Relaxed point defects in BeS (R3m)

Each is one defect in a periodic cell, named by the atoms that it adds and removes. Nearby atoms may have rearranged, and its site needn't be the most stable one. Unless it was free, the lattice is the bulk crystal's, which may come from another functional.

Br in place of one S atom (Be45BrS44, charge -1), relaxed in r2SCAN:
90
Lattice="-5.1535 -8.9261 0 5.1535 -8.9261 0 -1.7178 0.9918 14.1332" pbc="T T T"
Be -0.001 -5.951 0
Be -1.706 -2.985 0.041
Be 1.709 -2.986 0.042
S -1.773 -14.947 2.045
S 0.002 -11.801 2.042
S -3.381 -6.017 2.044
S -3.429 -11.926 2.092
Br -5.153 -8.969 2.076
S -1.707 -8.923 2.099
S 1.706 -8.922 2.098
S -0.002 -5.95 2.108
S -1.719 -2.997 2.09
Be -3.3 -10.068 2.822
Be 3.301 -10.067 2.822
Be 0.001 -9.91 2.808
Be -1.713 -6.939 2.811
Be 1.711 -6.94 2.811
Be 0.002 -3.911 2.764
Be -1.089 -13.24 3.045
Be 1.08 -13.243 3.047
Be -0.001 -15.031 3.097
S -3.426 -9.933 4.929
S -0.001 -9.93 4.94
S 3.423 -9.932 4.929
S -1.728 -6.943 4.941
S 1.724 -6.944 4.941
S -0.001 -3.97 4.925
S -0.002 -15.865 4.989
S -1.712 -12.9 5.002
S 1.709 -12.898 4.999
Be -3.442 -11.915 5.636
Be -5.156 -8.935 5.616
Be -1.713 -8.922 5.636
Be 1.709 -8.922 5.639
Be -0.002 -5.945 5.629
Be -1.716 -2.988 5.635
Be -1.708 -14.868 5.692
Be -0.002 -11.919 5.696
Be -3.452 -5.939 5.69
S -1.722 -14.884 7.802
S -3.44 -11.904 7.771
S -0.001 -11.898 7.806
S -5.154 -8.934 7.754
S -1.719 -8.928 7.762
S 1.718 -8.93 7.766
S -3.432 -5.956 7.8
S -0.001 -5.952 7.763
S -1.715 -2.978 7.772
Be -1.723 -12.898 8.49
Be -3.437 -9.929 8.471
Be -0.001 -9.922 8.483
Be -5.151 -6.959 8.484
Be -1.714 -6.951 8.478
Be 1.712 -6.952 8.48
Be -3.43 -3.972 8.492
Be 0 -3.973 8.48
Be -1.715 -1.003 8.475
S -1.718 -12.904 10.6
S -3.432 -9.934 10.587
S -0.002 -9.93 10.594
S -5.15 -6.96 10.597
S -1.714 -6.957 10.589
S 1.713 -6.958 10.593
S -3.432 -3.978 10.604
S 0.002 -3.981 10.596
S -1.717 -1.007 10.593
Be -1.719 -14.884 11.291
Be -3.437 -11.912 11.316
Be 0.001 -11.911 11.317
Be -5.146 -8.941 11.293
Be -1.718 -8.931 11.298
Be 1.712 -8.938 11.294
Be -3.429 -5.961 11.301
Be -0.004 -5.96 11.303
Be -1.715 -2.987 11.318
S -1.717 -14.883 13.382
S -3.436 -11.911 13.401
S 0.003 -11.91 13.401
S -5.14 -8.943 13.39
S -1.717 -8.928 13.389
S 1.706 -8.942 13.389
S -3.428 -5.964 13.395
S -0.007 -5.962 13.395
S -1.715 -2.986 13.408
Be 3.436 -7.952 13.96
Be -1.717 -10.913 14.106
Be -3.428 -7.935 14.116
Be -0.007 -7.934 14.116
Be -5.144 -4.963 14.111
Be 1.708 -4.965 14.112

Br in place of one S atom (Be45BrS44, atomic moments summing to 0.4 μB), loosely relaxed in r2SCAN:
90
Lattice="-5.1535 -8.9261 0 5.1535 -8.9261 0 -1.7178 0.9918 14.1332" pbc="T T T"
Be 0.003 -11.906 0.004
Be -1.573 -8.821 0.042
Be 5.008 -8.819 0.041
Be -3.437 -5.953 0.004
Be 0.087 -5.886 0.028
Be 3.344 -5.885 0.03
Be -1.722 -2.981 0.004
Be 1.716 -3.775 0.256
S -1.709 -14.887 2.136
S -3.436 -11.938 2.15
S -0.005 -11.908 2.121
S -5.162 -8.927 2.121
S -1.71 -8.927 2.122
S 1.717 -8.928 2.113
S -3.437 -5.956 2.122
S -0.01 -5.96 2.134
S -1.713 -2.981 2.122
Be 0 -15.871 2.843
Be 1.718 -12.9 2.826
Be -3.435 -9.933 2.81
Be 0.01 -9.933 2.83
Be 3.426 -9.932 2.831
Be -1.718 -6.945 2.843
Be 1.717 -6.943 2.829
Be -1.718 -12.917 2.855
Be 0.001 -3.993 2.855
S 1.717 -12.902 4.946
S -3.437 -9.928 4.934
S 0 -9.929 4.945
S 3.432 -9.928 4.947
S 1.715 -6.952 4.948
S 0.002 -15.878 4.955
S -1.713 -12.905 4.963
S -1.722 -6.954 4.956
S -0.007 -3.98 4.964
Be -5.154 -8.931 5.649
Be -1.721 -14.883 5.658
Be -3.438 -11.908 5.655
Be 0.001 -11.907 5.661
Be -1.72 -8.932 5.652
Be 1.714 -8.928 5.653
Be -3.436 -5.953 5.658
Be -0.003 -5.958 5.664
Be -1.723 -2.981 5.66
S -1.723 -14.876 7.772
S -3.437 -11.902 7.773
S 0.001 -11.901 7.778
S -5.154 -8.924 7.767
S -1.715 -8.928 7.769
S 1.713 -8.926 7.771
S -0.001 -5.953 7.78
S -3.433 -5.947 7.771
S -1.72 -2.976 7.777
Be -1.716 -12.898 8.484
Be -3.431 -9.923 8.465
Be 0.001 -9.925 8.486
Be -5.153 -6.934 8.465
Be -1.719 -6.949 8.483
Be 1.719 -6.949 8.484
Be -3.436 -3.971 8.488
Be 0 -3.973 8.488
Be -1.723 -0.996 8.466
S -1.716 -12.898 10.6
S -3.428 -9.921 10.584
S 0.002 -9.926 10.606
S -1.719 -6.951 10.598
S 1.72 -6.95 10.6
S -5.153 -6.921 10.584
S -3.435 -3.972 10.602
S 0.001 -3.977 10.604
S -1.723 -0.995 10.585
Be -5.153 -8.905 11.124
Be -1.732 -14.873 11.318
Be -3.436 -11.904 11.3
Be 0 -11.906 11.318
Be -1.712 -8.92 11.305
Be 1.713 -8.919 11.305
Be -0.001 -5.965 11.312
Be -3.421 -5.948 11.319
Be -1.717 -2.979 11.3
S -1.744 -14.852 13.425
S -3.39 -11.899 13.385
S 0.001 -11.905 13.425
Br -5.152 -8.885 13.4
S -1.706 -8.932 13.415
S 1.709 -8.932 13.416
S -0.001 -5.983 13.401
S -3.412 -5.929 13.425
S -1.764 -2.975 13.385
Be 0 -7.932 14.121

Br in place of one S atom (Be95BrS94, charge +1), relaxed in r2SCAN:
190
Lattice="-13.7427 -5.9507 0 -12.0248 8.9261 0 -6.8713 1.9836 -14.1332" pbc="T T T"
S -22.333 -0.989 -12.023
S -18.893 -0.989 -12.024
S -15.461 -0.993 -12.016
S -27.483 1.983 -12.02
S -24.049 1.985 -12.018
S -20.614 1.985 -12.019
S -17.178 1.985 -12.02
S -13.744 1.984 -12.023
S -10.309 1.984 -12.025
S -6.871 1.984 -12.025
S -29.199 4.96 -12.023
S -25.766 4.959 -12.019
S -22.331 4.958 -12.018
S -18.896 4.96 -12.016
S -15.457 4.958 -12.023
S -12.024 4.957 -12.021
S -24.05 7.932 -12.018
S -20.614 7.93 -12.024
S -17.177 7.931 -12.023
Be -20.613 -1.971 -11.339
Be -17.177 -1.984 -11.312
Be -25.765 0.992 -11.308
Be -22.331 0.996 -11.311
Be -18.896 0.996 -11.312
Be -15.462 0.992 -11.309
Be -12.028 0.989 -11.313
Be -8.598 0.985 -11.34
Be -27.48 3.966 -11.312
Be -24.049 3.968 -11.308
Be -20.614 3.968 -11.307
Be -17.177 3.968 -11.308
Be -13.742 3.966 -11.308
Be -10.307 3.967 -11.313
Be -25.768 6.941 -11.307
Be -22.334 6.939 -11.311
Be -18.896 6.941 -11.312
Be -15.456 6.94 -11.313
Be -17.167 9.912 -11.339
S -20.615 -1.962 -9.205
S -17.176 -1.982 -9.185
S -13.742 -1.983 -9.188
S -25.769 0.992 -9.189
S -22.333 0.996 -9.19
S -18.896 0.995 -9.192
S -15.462 0.991 -9.19
S -12.029 0.991 -9.192
S -8.607 0.981 -9.206
S -27.482 3.966 -9.191
S -24.05 3.967 -9.19
S -20.614 3.966 -9.188
S -17.178 3.968 -9.19
S -13.742 3.966 -9.19
S -10.31 3.969 -9.187
S -22.334 6.94 -9.19
S -18.897 6.939 -9.186
S -15.459 6.94 -9.192
S -17.161 9.908 -9.205
Be -6.873 1.984 -8.748
Be -17.161 -3.962 -8.49
Be -22.346 -0.978 -8.489
Be -18.883 -0.979 -8.489
Be -15.454 -0.987 -8.473
Be -12.027 -0.993 -8.476
Be -24.054 1.987 -8.477
Be -20.614 1.986 -8.475
Be -17.176 1.987 -8.477
Be -13.748 1.984 -8.476
Be -10.326 1.989 -8.49
Be -25.763 4.961 -8.477
Be -22.333 4.954 -8.477
Be -18.896 4.95 -8.474
Be -15.46 4.955 -8.476
Be -12.033 4.963 -8.473
Be -20.619 7.916 -8.489
Be -17.175 7.916 -8.49
Be -13.741 7.933 -8.476
S -17.155 -3.965 -6.36
S -18.882 -0.975 -6.36
S -15.464 -0.993 -6.354
S -12.029 -0.996 -6.356
S -8.596 -1.012 -6.36
S -24.053 1.988 -6.359
S -20.613 1.989 -6.356
S -17.176 1.992 -6.359
S -13.75 1.979 -6.358
S -10.329 1.987 -6.361
Br -6.871 1.982 -6.374
S -25.761 4.959 -6.359
S -22.333 4.953 -6.358
S -18.894 4.962 -6.354
S -15.452 4.953 -6.358
S -12.021 4.955 -6.354
S -8.601 4.976 -6.36
S -17.169 7.913 -6.36
S -13.736 7.93 -6.357
Be -17.165 -1.977 -5.622
Be -13.745 -1.987 -5.64
Be -10.327 -2.006 -5.638
Be -20.613 -1.755 -5.566
Be -8.788 0.877 -5.566
Be -4.95 0.874 -5.565
Be -22.339 1.021 -5.639
Be -18.886 1.021 -5.639
Be -15.466 0.993 -5.64
Be -12.054 0.983 -5.638
Be -27.453 3.958 -5.639
Be -24.048 3.967 -5.641
Be -20.613 3.971 -5.64
Be -17.173 3.971 -5.64
Be -13.74 3.96 -5.64
Be -10.317 3.973 -5.622
Be -18.895 6.927 -5.622
Be -15.437 6.92 -5.638
Be -12.019 6.94 -5.64
S -15.453 -4.961 -3.527
S -17.177 -1.982 -3.518
S -13.743 -1.984 -3.526
S -10.312 -1.99 -3.527
S -22.334 1 -3.526
S -18.894 0.999 -3.527
S -15.462 0.993 -3.527
S -12.032 0.99 -3.527
S -8.605 0.982 -3.511
S -5.138 0.982 -3.511
S -24.05 3.967 -3.528
S -20.614 3.967 -3.527
S -17.177 3.968 -3.527
S -13.743 3.964 -3.527
S -10.309 3.968 -3.518
S -6.871 3.986 -3.511
S -18.896 6.939 -3.518
S -15.455 6.937 -3.526
S -12.024 6.942 -3.526
Be -17.155 -3.961 -2.806
Be -13.737 -3.965 -2.818
Be -18.88 -0.973 -2.803
Be -15.453 -0.986 -2.815
Be -12.028 -0.994 -2.816
Be -8.596 -1.016 -2.803
Be -5.147 -1.016 -2.805
Be -24.054 1.988 -2.817
Be -20.613 1.988 -2.816
Be -17.174 1.987 -2.815
Be -13.748 1.984 -2.815
Be -10.331 1.989 -2.804
Be -6.872 1.984 -2.823
Be -18.895 4.949 -2.814
Be -22.332 4.952 -2.817
Be -15.459 4.952 -2.816
Be -12.034 4.962 -2.816
Be -8.606 4.977 -2.805
Be -13.739 7.932 -2.817
S -13.741 -3.964 -0.714
S -10.306 -3.968 -0.715
S -18.892 -0.988 -0.709
S -15.459 -0.989 -0.713
S -12.025 -0.991 -0.714
S -8.59 -0.997 -0.709
S -5.153 -0.997 -0.711
S -24.049 1.985 -0.713
S -20.613 1.985 -0.714
S -17.177 1.985 -0.713
S -13.744 1.984 -0.712
S -10.311 1.985 -0.709
S -6.871 1.984 -0.726
S -3.432 1.986 -0.712
S -18.896 4.958 -0.712
S -15.461 4.957 -0.714
S -12.026 4.958 -0.714
S -8.591 4.963 -0.711
S -13.743 7.933 -0.714
Be -15.457 -2.97 -0.007
Be -12.021 -2.974 -0.009
Be -8.59 -2.981 0
Be -20.614 0.004 -0.003
Be -17.174 0.005 0
Be -13.742 0.002 -0.004
Be -10.31 -0.001 -0.002
Be -6.872 -0.004 -0.006
Be -3.435 -0.001 -0.009
Be -25.768 2.977 -0.016
Be -22.33 2.976 -0.009
Be -18.895 2.975 -0.003
Be -15.461 2.975 -0.002
Be -12.031 2.977 0
Be -8.593 2.978 -0.005
Be -5.151 2.978 -0.005
Be -17.178 5.944 -0.001
Be -13.745 5.948 -0.009
Be -10.312 5.952 -0.007

Br in place of one S atom (Be45BrS44, atomic moments summing to 0.4 μB), relaxed in HSE06:
90
Lattice="-5.1535 -8.9261 0 5.1535 -8.9261 0 -1.7178 0.9918 14.1332" pbc="T T T"
Be 0.007 -5.938 -0.001
S -1.718 -14.868 2.112
S -3.433 -11.897 2.108
S 0.004 -11.894 2.107
S -5.15 -8.925 2.104
S -1.713 -8.92 2.1
S 1.72 -8.917 2.1
S -3.431 -5.942 2.112
S 0.005 -5.94 2.115
S -1.713 -2.973 2.106
Be 0.004 -15.865 2.803
Be -1.712 -12.889 2.819
Be 1.721 -12.889 2.819
Be -3.423 -9.923 2.8
Be 0.005 -9.915 2.81
Be 3.432 -9.923 2.798
Be -1.711 -6.942 2.814
Be 1.719 -6.941 2.817
Be 0.005 -3.964 2.828
S 0.003 -15.873 4.921
S -1.711 -12.898 4.932
S 1.717 -12.898 4.932
S -3.415 -9.938 4.92
S 0.002 -9.916 4.925
S 3.422 -9.935 4.919
S -1.71 -6.947 4.931
S 1.716 -6.947 4.932
S 0.004 -3.97 4.949
Be -5.151 -8.948 5.471
Be -1.722 -14.879 5.639
Be 0.003 -11.892 5.646
Be -1.708 -8.921 5.642
Be 1.712 -8.921 5.642
Be -3.427 -5.952 5.637
Be -3.426 -11.915 5.669
Be 0.002 -5.95 5.659
Be -1.721 -2.987 5.667
S -1.758 -14.889 7.736
S 0.007 -11.868 7.747
Br -5.15 -8.994 7.742
S -3.386 -5.957 7.734
S -3.399 -11.937 7.781
S -1.704 -8.925 7.765
S 1.71 -8.924 7.764
S 0.003 -5.953 7.778
S -1.742 -3.009 7.779
Be -1.6 -12.974 8.525
Be -3.287 -10.033 8.524
Be 0.005 -9.923 8.475
Be -1.712 -6.943 8.494
Be 1.72 -6.943 8.494
Be -3.536 -4.042 8.522
Be 0.006 -3.966 8.488
Be -1.858 -1.106 8.524
Be 0.005 -15.035 8.758
S -1.719 -12.889 10.625
S -3.422 -9.924 10.607
S 0.004 -9.92 10.598
S -5.15 -6.903 10.643
S -1.718 -6.941 10.608
S 1.727 -6.942 10.609
S -3.424 -3.963 10.623
S 0.005 -3.968 10.608
S -1.722 -0.997 10.607
Be -1.715 -14.856 11.339
Be -3.432 -11.905 11.321
Be 0.004 -11.905 11.311
Be -5.15 -8.915 11.284
Be -1.704 -8.917 11.309
Be 1.712 -8.918 11.31
Be -3.433 -5.929 11.337
Be 0.004 -5.948 11.307
Be -1.713 -2.978 11.321
S -1.72 -14.868 13.437
S -3.435 -11.894 13.425
S 0.004 -11.896 13.42
S -5.149 -8.921 13.4
S -1.713 -8.923 13.414
S 1.721 -8.923 13.416
S -3.425 -5.94 13.435
S 0.003 -5.943 13.417
S -1.709 -2.968 13.425
Be -1.714 -16.852 14.116
Be -3.437 -13.873 14.13
Be 0.004 -13.874 14.129
Be -5.15 -10.897 14.123
Be -1.714 -10.902 14.123
Be 1.721 -10.904 14.122
Be -3.432 -7.924 14.116
Be 0.002 -7.923 14.117

Br in place of one S atom (Be45BrS44, charge -1), loosely relaxed in HSE06:
90
Lattice="-5.1535 -8.9261 0 5.1535 -8.9261 0 -1.7178 0.9918 14.1332" pbc="T T T"
Be -3.437 -5.952 0.005
S -1.724 -14.876 2.109
S -3.435 -11.909 2.103
S -0.003 -11.901 2.112
S -5.152 -8.935 2.101
S -1.719 -8.929 2.098
S 1.715 -8.927 2.093
S -3.434 -5.951 2.114
S 0.001 -5.951 2.109
S -1.716 -2.98 2.109
Be -0.002 -15.875 2.808
Be -1.719 -12.898 2.835
Be 1.718 -12.898 2.834
Be -3.428 -9.934 2.806
Be -0.001 -9.92 2.813
Be 3.429 -9.929 2.804
Be -1.713 -6.951 2.82
Be 1.715 -6.952 2.819
Be 0.003 -3.974 2.834
S -0.003 -15.879 4.91
S -1.722 -12.902 4.933
S 1.722 -12.9 4.931
S -3.422 -9.937 4.91
S -0.001 -9.922 4.917
S 3.419 -9.935 4.907
S -1.712 -6.955 4.926
S 1.71 -6.955 4.924
S -0.001 -3.98 4.934
Be -5.156 -8.949 5.491
Be -1.728 -14.883 5.642
Be 0 -11.906 5.636
Be -1.714 -8.929 5.642
Be 1.711 -8.928 5.643
Be -3.43 -5.956 5.639
Be -3.45 -11.911 5.702
Be -0.001 -5.951 5.661
Be -1.705 -2.982 5.701
S -1.774 -14.95 7.711
S 0.004 -11.809 7.707
Br -5.152 -8.942 7.736
S -3.376 -6.019 7.707
S -3.418 -11.936 7.753
S -1.708 -8.927 7.758
S 1.706 -8.926 7.759
S -0.001 -5.945 7.768
S -1.73 -3.007 7.75
Be 0.002 -3.905 8.419
Be -3.312 -10.068 8.473
Be 0.001 -9.914 8.468
Be -1.708 -6.944 8.473
Be 1.708 -6.944 8.473
Be -1.839 -1.139 8.472
Be -1.082 -13.25 8.714
Be 1.079 -13.253 8.714
Be 0.001 -15.039 8.758
S -3.424 -9.939 10.583
S 0.002 -9.937 10.6
S -1.726 -6.947 10.604
S 1.728 -6.948 10.603
S 0.001 -3.973 10.58
S -1.727 -1.012 10.582
S -1.706 -12.908 10.67
S -5.154 -6.935 10.656
S -3.448 -3.982 10.667
Be -3.439 -11.92 11.29
Be -5.154 -8.936 11.264
Be -1.713 -8.929 11.29
Be 1.713 -8.929 11.29
Be 0 -5.947 11.283
Be -1.715 -2.993 11.287
Be -1.707 -14.873 11.352
Be 0 -11.922 11.356
Be -3.448 -5.946 11.351
S -3.436 -11.906 13.415
S -5.153 -8.942 13.393
S -1.72 -8.932 13.406
S 1.721 -8.932 13.407
S 0 -5.956 13.405
S -1.716 -2.98 13.412
S -1.726 -14.886 13.451
S 0 -11.9 13.455
S -3.428 -5.958 13.45
Be -1.725 -10.908 14.132
Be -3.44 -7.941 14.117
Be -0.001 -7.934 14.109
Be -1.711 -4.956 14.128
Be 1.709 -4.956 14.129
Be -3.43 -1.984 14.129
Be -0.001 -1.99 14.119
Be -1.715 0.983 14.118
